Relaxed surfaces of Y3S4 (Pm-3m)

Miller indices refer to the conventional cell with roughly a = 5.5 Å. A slab's termination, or an adsorbate's site, needn't be the most stable one. Unless it was free, the lattice is the bulk crystal's, which may come from another functional.

A (100) slab (12 S and 9 Y atoms), relaxed in r2SCAN with the first 7 atoms held:
21
Lattice="5.4847 0 0 0 5.4847 0 0 0 29.0117" pbc="T T F"
S 2.742 0 13.135
S 0 2.742 13.135
Y 2.742 2.742 13.135
S 0 0 15.877
Y 2.742 0 15.877
Y 0 2.742 15.877
S 2.742 2.742 15.877
Y 2.742 2.742 7.56
S 2.742 0 7.691
S 0 2.742 7.691
Y 2.742 0 10.336
Y 0 2.742 10.336
S 2.742 2.742 10.332
S 0 0 10.477
S 2.742 0 18.639
S 0 2.742 18.639
Y 2.742 2.742 18.618
Y 2.742 0 21.202
Y 0 2.742 21.202
S 2.742 2.742 21.459
S 0 0 21.792

A (110) slab (16 S and 12 Y atoms), relaxed in r2SCAN:
28
Lattice="5.4847 0 0 0 7.7565 0 0 0 30.813" pbc="T T F"
S 0 6.197 7.454
Y 2.742 5.731 7.894
S 2.742 3.921 9.601
S 2.742 7.742 9.572
Y 0 7.624 9.769
S 0 1.979 11.427
Y 2.742 1.925 11.497
S 0 5.773 11.572
Y 2.742 5.807 11.611
S 2.742 0.005 13.455
Y 0 3.82 13.487
S 2.742 3.838 13.476
S 0 1.888 15.407
Y 2.742 1.923 15.405
S 0 5.766 15.406
Y 2.742 5.801 15.408
Y 0 7.698 17.326
S 2.742 7.717 17.337
S 2.742 3.883 17.358
S 0 1.895 19.241
Y 2.742 1.928 19.202
Y 2.742 5.803 19.316
S 0 5.857 19.386
Y 0 3.745 21.044
S 2.742 0.043 21.212
S 2.742 3.864 21.241
Y 2.742 1.853 22.919
S 0 2.319 23.359

A (310) slab (24 S and 18 Y atoms), relaxed in r2SCAN with the first 18 atoms held:
42
Lattice="5.4847 0 0 0 17.3441 0 0 0 25.7065" pbc="T T F"
S 0 7.805 11.119
Y 2.742 7.805 11.119
S 0 16.477 11.119
Y 2.742 16.477 11.119
Y 0 5.203 11.986
S 2.742 5.203 11.986
S 2.742 13.875 11.986
S 0 2.602 12.853
Y 2.742 2.602 12.853
S 0 11.274 12.853
Y 2.742 11.274 12.853
Y 0 0 13.72
S 2.742 0 13.72
S 2.742 8.672 13.72
S 0 6.07 14.588
Y 2.742 6.07 14.588
S 0 14.742 14.588
Y 2.742 14.742 14.588
S 0 0.386 7.194
Y 2.742 0.625 7.777
S 2.742 15.464 8.484
S 2.742 6.954 8.695
Y 0 15.523 8.718
S 0 12.787 9.03
Y 2.742 4.548 9.332
S 0 4.312 9.475
Y 2.742 12.99 9.583
S 2.742 1.7 10.09
S 2.742 10.387 10.23
Y 0 10.375 10.425
S 2.742 3.501 15.355
Y 0 12.204 15.496
S 2.742 12.16 15.539
Y 2.742 0.975 16.25
Y 2.742 9.486 16.154
S 0 0.895 16.252
S 0 9.587 16.552
Y 0 7.037 16.922
S 2.742 15.746 17.132
S 2.742 6.989 17.243
Y 2.742 13.409 17.941
S 0 12.912 18.168
